Relaxed point defects in GaTe (R-3m)

Each is one defect in a periodic cell, named by the atoms that it adds and removes. Nearby atoms may have rearranged, and its site needn't be the most stable one. Unless it was free, the lattice is the bulk crystal's, which may come from another functional.

Ga in place of one Te atom (Ga25Te23, charge -3), loosely relaxed in r2SCAN+rVV10:
48
Lattice="-8.1668 2.3575 -8.4213 -2.0417 -8.2514 -8.4213 -10.2085 1.1788 8.4213" pbc="T T T"
Ga -10.211 -5.911 -15.553
Ga -10.238 -5.927 -11.457
Te -6.14 -5.89 -10.826
Te -8.178 -2.36 -10.827
Te -12.253 -2.345 -10.834
Ga -8.62 -4.961 -9.825
Ga -11.833 -4.922 -9.815
Ga -16.301 -4.721 -9.58
Ga -10.214 -1.184 -9.622
Ga -12.243 -4.699 -7.392
Ga -8.17 -4.729 -7.405
Ga -16.323 -4.695 -7.167
Ga -4.076 -4.698 -7.187
Ga -14.3 -1.2 -7.163
Ga -10.21 -1.215 -7.204
Ga -6.111 -1.191 -7.189
Te -8.187 -7.074 -6.001
Te -10.198 -3.56 -5.984
Te -6.141 -3.548 -5.969
Te -4.103 -7.065 -5.933
Te -14.272 -3.555 -5.931
Te -18.379 -3.54 -5.897
Te -12.238 -0.003 -5.936
Te -8.168 -0.034 -5.918
Te -12.231 -4.725 -2.364
Te -8.155 -4.707 -2.383
Te -14.305 -1.185 -2.413
Te -10.214 -1.186 -2.415
Te -6.115 -1.196 -2.395
Te -2.014 -1.16 -2.41
Te -16.334 2.374 -2.378
Te -12.247 2.371 -2.394
Ga -8.163 0.439 -1.389
Ga -14.332 -3.556 -1.179
Ga -10.194 -3.491 -1.155
Ga -6.082 -3.523 -1.156
Ga -16.375 -0.02 -1.18
Ga -12.244 0.011 -1.202
Ga -4.094 0.011 -1.202
Ga -8.161 -0.045 1.035
Ga -12.207 0.016 1.212
Ga -4.108 0 1.214
Ga -10.174 -3.538 1.26
Te -10.17 1.194 2.41
Te -8.149 -2.368 2.517
Te -12.235 -2.346 2.485
Te -14.275 1.173 2.475
Ga -10.214 1.172 7.295

Ga in place of one Te atom (Ga25Te23, charge -2, atomic moments summing to 0.5 μB), loosely relaxed in r2SCAN+rVV10:
48
Lattice="-8.1668 2.3575 -8.4213 -2.0417 -8.2514 -8.4213 -10.2085 1.1788 8.4213" pbc="T T T"
Ga -10.207 -5.9 -15.547
Ga -10.238 -5.922 -11.093
Te -6.081 -5.904 -10.866
Te -12.256 -2.314 -10.862
Te -8.147 -2.306 -10.868
Ga -8.419 -4.851 -9.875
Ga -12.03 -4.833 -9.855
Ga -10.201 -1.177 -9.63
Ga -16.335 -4.708 -9.549
Ga -12.246 -4.701 -7.406
Ga -8.172 -4.719 -7.428
Ga -4.071 -4.709 -7.168
Ga -14.293 -1.192 -7.167
Ga -10.199 -1.197 -7.205
Ga -6.112 -1.179 -7.16
Ga -16.336 -4.691 -7.129
Te -8.198 -7.057 -6.051
Te -10.199 -3.57 -6.033
Te -6.161 -3.562 -5.988
Te -4.102 -7.075 -5.908
Te -14.25 -3.552 -5.943
Te -12.234 0.005 -5.942
Te -8.173 -0.016 -5.896
Te -18.391 -3.547 -5.841
Te -12.234 -4.742 -2.379
Te -8.156 -4.714 -2.384
Te -10.248 -1.261 -2.428
Te -14.318 -1.192 -2.385
Te -6.081 -1.229 -2.438
Te -2.008 -1.162 -2.426
Te -16.336 2.381 -2.376
Te -12.322 2.365 -2.422
Ga -8.163 0.222 -1.46
Ga -14.305 -3.568 -1.163
Ga -6.087 -3.532 -1.157
Ga -16.367 0.008 -1.155
Ga -12.245 0.005 -1.211
Ga -4.079 0.005 -1.211
Ga -10.205 -3.553 -1.131
Ga -8.161 -0.01 0.994
Ga -12.22 0.013 1.204
Ga -4.095 0.005 1.21
Ga -10.184 -3.557 1.289
Te -10.162 1.196 2.365
Te -12.237 -2.339 2.492
Te -8.149 -2.321 2.463
Te -14.265 1.173 2.493
Ga -10.218 1.168 7.296

Te in place of one Ga atom (Ga23Te25, charge -1), relaxed in r2SCAN+rVV10:
48
Lattice="-8.1668 2.3575 -8.4213 -2.0417 -8.2514 -8.4213 -10.2085 1.1788 8.4213" pbc="T T T"
Te -10.02 -5.596 -16.069
Te -10.234 -5.875 -10.973
Te -6.13 -5.941 -10.874
Te -12.23 -2.372 -10.808
Te -8.197 -2.318 -10.829
Ga -8.199 -4.728 -9.661
Ga -12.262 -4.767 -9.632
Ga -16.446 -4.652 -9.506
Ga -10.201 -1.146 -9.531
Ga -8.115 -4.718 -7.252
Ga -4.034 -4.746 -7.302
Ga -12.195 -4.767 -7.241
Ga -14.274 -1.184 -7.191
Ga -16.419 -4.641 -7.068
Ga -10.072 -1.133 -7.099
Ga -6.243 -1.12 -7.068
Te -4.002 -7.124 -6.106
Te -8.085 -7.077 -6.015
Te -14.207 -3.568 -6.012
Te -10.176 -3.599 -6.024
Te -6.044 -3.593 -6.027
Te -12.229 -0.037 -5.925
Te -8.169 -0.39 -5.511
Te -17.886 -3.283 -5.408
Te -12.267 -4.517 -2.74
Te -2.221 -1.302 -2.665
Te -6.164 -1.2 -2.461
Te -16.391 2.404 -2.455
Te -8.183 -4.708 -2.425
Te -10.269 -1.205 -2.351
Te -14.418 -1.096 -2.379
Te -12.357 2.388 -2.377
Ga -14.284 -3.525 -1.289
Ga -6.132 -3.542 -1.179
Ga -4.104 -0.058 -1.24
Ga -12.317 0.008 -1.161
Ga -8.19 0.053 -1.245
Ga -10.275 -3.625 -1.137
Ga -16.446 0.089 -1.073
Ga -4.051 -0.105 1.167
Ga -12.292 -0.027 1.242
Ga -8.114 0.03 1.159
Ga -10.172 -3.724 1.304
Te -12.24 -2.431 2.412
Te -8.141 -2.285 2.387
Te -10.194 1.139 2.43
Te -14.311 1.184 2.489
Ga -10.463 1.314 6.701

Te in place of one Ga atom (Ga23Te25, charge -3), loosely relaxed in r2SCAN+rVV10:
48
Lattice="-8.1668 2.3575 -8.4213 -2.0417 -8.2514 -8.4213 -10.2085 1.1788 8.4213" pbc="T T T"
Te -10.227 -5.866 -11.029
Te -6.101 -5.961 -10.804
Te -12.192 -2.307 -10.765
Te -8.194 -2.312 -10.822
Ga -8.212 -4.736 -9.665
Ga -12.214 -4.745 -9.65
Ga -16.509 -4.666 -9.547
Ga -10.161 -1.107 -9.483
Te -1.991 -7.609 -7.746
Ga -3.795 -5.251 -7.254
Ga -12.16 -4.773 -7.257
Ga -8.119 -4.724 -7.262
Ga -14.307 -1.168 -7.181
Ga -6.285 -1.107 -7.151
Ga -16.482 -4.694 -7.108
Ga -10.087 -1.105 -7.052
Te -5.985 -3.57 -6.302
Te -8.224 -7.089 -6.059
Te -14.22 -3.609 -6.122
Te -10.163 -3.587 -6.017
Te -12.264 -0.053 -5.887
Te -8.148 -0.197 -5.621
Te -17.804 -3.29 -5.386
Te -4.586 -6.853 -5.343
Te -12.257 -4.497 -2.853
Te -16.277 2.365 -2.681
Te -2.121 -1.233 -2.565
Te -8.144 -4.706 -2.471
Te -10.235 -1.167 -2.438
Te -14.402 -1.171 -2.342
Te -6.044 -1.141 -2.328
Te -12.348 2.352 -2.283
Ga -12.259 -6.902 -1.762
Ga -10.269 -3.594 -1.252
Ga -8.183 0.085 -1.265
Ga -14.218 -3.6 -1.209
Ga -6.128 -3.532 -1.157
Ga -12.294 -0.057 -1.158
Ga -16.417 0.155 -1.144
Ga -3.956 -0.004 -1.036
Ga -8.185 0.021 1.127
Ga -10.44 -4.017 1.156
Ga -12.314 -0.141 1.234
Ga -3.945 0.017 1.406
Te -8.252 -2.328 2.239
Te -12.24 -2.499 2.45
Te -14.325 1.135 2.429
Te -10.254 1.116 2.394

Te in place of one Ga atom (Ga23Te25, charge -5), loosely relaxed in r2SCAN+rVV10:
48
Lattice="-8.1668 2.3575 -8.4213 -2.0417 -8.2514 -8.4213 -10.2085 1.1788 8.4213" pbc="T T T"
Te -10.3 -5.888 -10.921
Te -6.17 -5.927 -10.771
Te -8.249 -2.279 -10.815
Te -12.351 -2.3 -10.7
Ga -8.27 -4.703 -9.664
Ga -12.319 -4.734 -9.615
Ga -10.253 -1.141 -9.475
Ga -16.715 -4.475 -9.418
Te -19.789 -3.99 -7.948
Ga -3.131 -5.505 -7.439
Ga -8.092 -4.618 -7.285
Ga -12.184 -4.716 -7.229
Ga -14.333 -1.061 -7.193
Ga -6.252 -1.09 -7.177
Ga -10.079 -1.098 -7.063
Ga -16.507 -4.614 -6.99
Te -5.87 -3.562 -6.505
Te -8.196 -6.997 -6.117
Te -14.228 -3.48 -6.103
Te -10.153 -3.554 -5.985
Te -12.225 0.007 -5.948
Te -8.126 -0.114 -5.708
Te -4.363 -6.879 -5.551
Te -17.843 -3.274 -5.219
Te -12.618 -4.747 -3.231
Te -10.318 -0.971 -2.657
Te -16.276 2.408 -2.672
Te -2.212 -1.285 -2.524
Te -8.428 -4.596 -2.41
Te -6.135 -1.119 -2.376
Te -14.387 -1.223 -2.34
Te -12.483 2.486 -2.224
Ga -14.118 -3.685 -1.253
Ga -8.319 -0.022 -1.26
Ga -6.378 -3.49 -1.171
Ga -12.29 0.011 -1.241
Ga -16.399 0.169 -1.174
Ga -10.857 -3.505 -1.057
Ga -4.062 0.011 -1.066
Ga -12.304 -0.204 1.158
Ga -8.165 -0.017 1.157
Ga -9.715 -3.667 1.287
Ga -3.933 0.079 1.352
Te -10.263 1.116 2.331
Te -14.276 1.14 2.405
Te -12.081 -2.491 2.469
Te -7.902 -2.11 2.715
Ga -10.291 1.345 6.542

Te in place of one Ga atom (Ga23Te25, charge -2, atomic moments summing to 0.6 μB), loosely relaxed in r2SCAN+rVV10:
48
Lattice="-8.1668 2.3575 -8.4213 -2.0417 -8.2514 -8.4213 -10.2085 1.1788 8.4213" pbc="T T T"
Te -10.225 -5.869 -10.995
Te -6.12 -5.957 -10.825
Te -12.239 -2.349 -10.827
Te -8.198 -2.301 -10.813
Ga -12.251 -4.755 -9.659
Ga -8.205 -4.72 -9.669
Ga -16.502 -4.68 -9.534
Ga -10.22 -1.147 -9.518
Te -19.93 -4.232 -7.673
Ga -12.199 -4.767 -7.265
Ga -8.153 -4.714 -7.263
Ga -4.056 -4.877 -7.213
Ga -14.296 -1.179 -7.195
Ga -16.514 -4.672 -7.085
Ga -10.138 -1.139 -7.087
Ga -6.26 -1.08 -7.125
Te -14.221 -3.588 -6.083
Te -6.08 -3.555 -6.111
Te -8.151 -7.062 -6.027
Te -10.203 -3.599 -6.014
Te -12.277 -0.038 -5.895
Te -4.157 -7.099 -5.829
Te -8.199 -0.296 -5.614
Te -17.775 -3.223 -5.326
Te -12.266 -4.555 -2.749
Te -2.155 -1.256 -2.563
Te -16.286 2.341 -2.644
Te -8.181 -4.716 -2.443
Te -10.259 -1.174 -2.399
Te -6.12 -1.178 -2.42
Te -12.353 2.372 -2.357
Te -14.39 -1.187 -2.347
Ga -8.191 0.064 -1.261
Ga -14.244 -3.609 -1.21
Ga -10.273 -3.602 -1.191
Ga -6.139 -3.54 -1.179
Ga -12.309 -0.012 -1.169
Ga -4.067 -0.045 -1.142
Ga -16.399 0.119 -1.129
Ga -8.144 0.049 1.138
Ga -10.312 -3.844 1.246
Ga -12.31 -0.053 1.233
Ga -4.022 -0.045 1.273
Te -8.198 -2.284 2.29
Te -12.266 -2.441 2.431
Te -10.225 1.139 2.408
Te -14.331 1.166 2.487
Ga -10.262 1.257 6.744

Te in place of one Ga atom (Ga23Te25, charge -4, atomic moments summing to 0.6 μB), relaxed in r2SCAN+rVV10:
48
Lattice="-8.1668 2.3575 -8.4213 -2.0417 -8.2514 -8.4213 -10.2085 1.1788 8.4213" pbc="T T T"
Te -10.286 -5.887 -10.974
Te -6.16 -5.913 -10.798
Te -8.229 -2.27 -10.817
Te -12.284 -2.302 -10.739
Ga -8.275 -4.699 -9.668
Ga -12.292 -4.739 -9.63
Ga -16.632 -4.599 -9.508
Ga -10.217 -1.093 -9.495
Te -19.917 -4.108 -7.951
Ga -3.214 -5.602 -7.422
Ga -8.107 -4.604 -7.285
Ga -12.205 -4.722 -7.236
Ga -14.29 -1.117 -7.178
Ga -16.504 -4.627 -7.069
Ga -6.318 -1.073 -7.146
Ga -10.083 -1.049 -7.07
Te -5.896 -3.548 -6.486
Te -8.196 -6.982 -6.105
Te -14.252 -3.535 -6.074
Te -10.186 -3.525 -6.028
Te -12.244 0.013 -5.917
Te -8.17 -0.112 -5.631
Te -4.436 -6.864 -5.5
Te -17.875 -3.251 -5.341
Te -12.413 -4.525 -3.053
Te -16.298 2.395 -2.743
Te -2.215 -1.234 -2.587
Te -10.303 -1.123 -2.494
Te -8.25 -4.669 -2.443
Te -6.136 -1.118 -2.366
Te -14.419 -1.191 -2.295
Te -12.424 2.413 -2.281
Ga -12.33 -6.873 -1.937
Ga -14.221 -3.637 -1.18
Ga -6.246 -3.5 -1.159
Ga -12.305 -0.012 -1.185
Ga -8.29 0.026 -1.247
Ga -10.478 -3.66 -1.128
Ga -4.058 0.023 -1.079
Ga -16.432 0.214 -1.147
Ga -12.337 -0.127 1.212
Ga -8.171 0.046 1.159
Ga -9.938 -3.593 1.343
Ga -3.946 0.075 1.349
Te -12.176 -2.485 2.444
Te -10.269 1.142 2.384
Te -14.339 1.173 2.423
Te -7.986 -2.163 2.578

One interstitial Ga atom (Ga49Te48, charge +1), relaxed in r2SCAN+rVV10:
97
Lattice="-4.0834 11.7877 8.4213 12.2502 2.3575 -8.4213 -6.1251 12.9665 -8.4213" pbc="T T T"
Ga 6.138 15.325 -15.591
Te 6.128 12.966 -14.358
Te 4.091 16.501 -14.36
Te 4.085 11.785 -10.9
Te 2.043 15.325 -10.904
Te 6.126 15.332 -10.902
Te 4.087 18.875 -10.907
Ga 4.086 9.418 -9.677
Ga 8.188 9.418 -9.671
Ga 2.037 12.968 -9.674
Ga 6.136 12.969 -9.68
Ga 4.081 16.513 -9.673
Ga 10.214 5.903 -9.627
Ga -2.028 12.973 -9.629
Ga 0.003 16.492 -9.632
Ga 2.047 20.036 -9.63
Ga -0.085 9.385 -7.254
Ga 4.08 9.384 -7.267
Ga 8.252 9.379 -7.256
Ga 1.999 12.991 -7.263
Ga 6.161 12.987 -7.269
Ga 4.081 16.599 -7.256
Ga 6.125 5.892 -7.213
Ga 10.217 5.883 -7.21
Ga -2.049 12.967 -7.211
Ga -4.08 16.503 -7.206
Ga -0.006 16.504 -7.214
Ga -2.038 20.027 -7.171
Ga 2.039 20.048 -7.212
Ga 0.005 23.573 -7.166
Te 6.151 10.591 -6.058
Te -0.007 7.067 -5.962
Te 4.075 7.07 -5.962
Te 8.171 7.063 -5.958
Te -2.059 10.608 -5.963
Te 2.018 10.595 -6.047
Te -0.006 14.147 -5.957
Te 4.083 14.173 -6.049
Te -6.126 17.679 -5.958
Te 2.032 17.69 -5.963
Te 6.127 17.687 -5.962
Te 4.083 21.214 -5.959
Te 6.113 3.544 -5.944
Te -4.073 14.158 -5.937
Te -2.044 17.666 -5.937
Te -4.083 21.208 -5.942
Te 0 21.216 -5.938
Te -2.046 24.755 -5.943
Ga 4.09 11.788 -4.212
Te 4.083 2.359 -2.462
Te -2.02 5.884 -2.489
Te 2.041 5.888 -2.462
Te 6.133 5.884 -2.46
Te -4.068 9.422 -2.48
Te 0.004 9.428 -2.463
Te 8.173 9.428 -2.461
Te -2.049 12.967 -2.464
Te -4.084 16.504 -2.464
Te -0.005 16.508 -2.46
Te 4.09 16.506 -2.461
Te -6.138 20.027 -2.484
Te -2.049 20.038 -2.481
Te 2.056 20.03 -2.479
Te -4.086 23.573 -2.482
Te 4.086 9.401 -2.377
Te 2.016 12.982 -2.369
Te 6.153 12.979 -2.378
Ga 2.048 3.537 -1.201
Ga 4.086 6.976 -1.166
Ga -0.002 7.069 -1.208
Ga -2.043 10.611 -1.21
Ga 2.008 10.587 -1.156
Ga 6.167 10.584 -1.157
Ga -4.092 14.152 -1.211
Ga -0.082 14.191 -1.165
Ga 4.087 14.188 -1.159
Ga -6.128 17.681 -1.215
Ga -2.051 17.69 -1.211
Ga 2.04 17.683 -1.209
Ga -8.16 21.219 -1.209
Ga -4.096 21.214 -1.25
Ga 0.009 7.065 1.209
Ga -2.042 10.606 1.208
Ga -4.079 14.15 1.206
Ga -6.131 17.681 1.201
Ga -2.049 17.672 1.206
Ga -8.18 21.209 1.208
Ga 2.03 10.604 1.255
Ga -0.02 14.156 1.25
Ga 4.082 14.154 1.253
Te -2.034 8.25 2.462
Te -4.087 11.791 2.46
Te -0.016 11.793 2.476
Te -2.062 15.334 2.491
Te -2.025 10.611 5.961
Te -4.077 14.149 5.966
Ga -3.997 11.831 7.256

Ga in place of one Te atom (Ga49Te47, charge -1), relaxed in r2SCAN+rVV10:
96
Lattice="-4.0834 11.7877 8.4213 12.2502 2.3575 -8.4213 -6.1251 12.9665 -8.4213" pbc="T T T"
Ga 6.117 15.314 -15.635
Te 6.12 12.967 -14.365
Te 4.088 16.489 -14.354
Te 4.051 11.73 -10.954
Te 1.978 15.321 -10.939
Te 4.049 18.906 -10.938
Ga 6.134 15.314 -10.439
Ga 6.126 12.999 -9.847
Ga 4.127 16.471 -9.835
Ga 2.06 12.97 -9.678
Ga 10.204 5.867 -9.616
Ga 4.074 9.435 -9.64
Ga 8.175 9.413 -9.65
Ga -2.053 12.962 -9.619
Ga -0.004 16.491 -9.641
Ga 2.04 20.04 -9.639
Ga 6.12 12.928 -7.392
Ga 4.052 16.517 -7.382
Ga 2.062 12.976 -7.258
Ga 6.11 5.894 -7.224
Ga 10.194 5.881 -7.197
Ga 0.003 9.424 -7.218
Ga 4.1 9.439 -7.224
Ga 8.142 9.43 -7.233
Ga -2.046 12.958 -7.201
Ga -4.107 16.495 -7.195
Ga 0.006 16.503 -7.227
Ga -2.051 20.03 -7.218
Ga 2.028 20.019 -7.225
Ga -0.011 23.578 -7.206
Te 4.109 14.159 -6.073
Te 6.12 17.646 -6.072
Te 6.113 3.538 -5.978
Te -0.018 7.057 -5.993
Te 4.065 7.077 -5.984
Te 8.149 7.071 -5.97
Te -2.049 10.595 -5.96
Te 2.045 10.619 -5.989
Te 6.126 10.625 -5.975
Te 0.01 14.14 -5.986
Te -6.144 17.688 -5.954
Te -2.049 17.67 -5.973
Te 2.046 17.669 -5.981
Te -4.096 21.214 -5.972
Te -0.009 21.216 -5.973
Te 4.084 21.198 -5.993
Te -2.062 24.747 -5.963
Te -4.1 14.129 -5.939
Te -2.031 5.856 -2.457
Te 2.045 5.877 -2.461
Te 6.115 5.891 -2.467
Te -4.048 9.361 -2.526
Te 0.011 9.415 -2.476
Te 4.093 9.423 -2.457
Te 8.155 9.439 -2.457
Te -1.975 12.956 -2.528
Te 2.072 12.96 -2.459
Te 6.126 12.97 -2.466
Te -0.004 16.498 -2.472
Te 4.08 16.499 -2.464
Te -4.059 16.551 -2.543
Te -2.045 20.033 -2.451
Te 2.035 20.029 -2.47
Te -6.137 20.052 -2.465
Te -4.102 23.575 -2.458
Te 4.061 2.352 -2.449
Ga -4.118 14.122 -1.423
Ga -2.056 10.608 -1.261
Ga -6.126 17.659 -1.264
Ga 2.029 3.526 -1.194
Ga 0.003 7.06 -1.218
Ga 4.084 7.062 -1.211
Ga 2.044 10.597 -1.218
Ga 6.125 10.618 -1.204
Ga 0.008 14.129 -1.232
Ga 4.096 14.151 -1.201
Ga -2.059 17.675 -1.22
Ga 2.028 17.678 -1.219
Ga -8.177 21.222 -1.206
Ga -4.094 21.219 -1.211
Ga -4.061 14.161 1.031
Ga -0.021 7.075 1.198
Ga -2.076 10.626 1.159
Ga 2.02 10.606 1.197
Ga -0.017 14.15 1.185
Ga 4.082 14.142 1.219
Ga -6.13 17.649 1.155
Ga -2.049 17.657 1.196
Ga -8.174 21.206 1.211
Te -4.126 11.806 2.342
Te -2.06 8.266 2.426
Te -0.025 11.784 2.429
Te -2.058 15.307 2.441
Te -2.045 10.606 5.956
Te -4.092 14.132 5.965
Ga -4.084 11.778 7.212
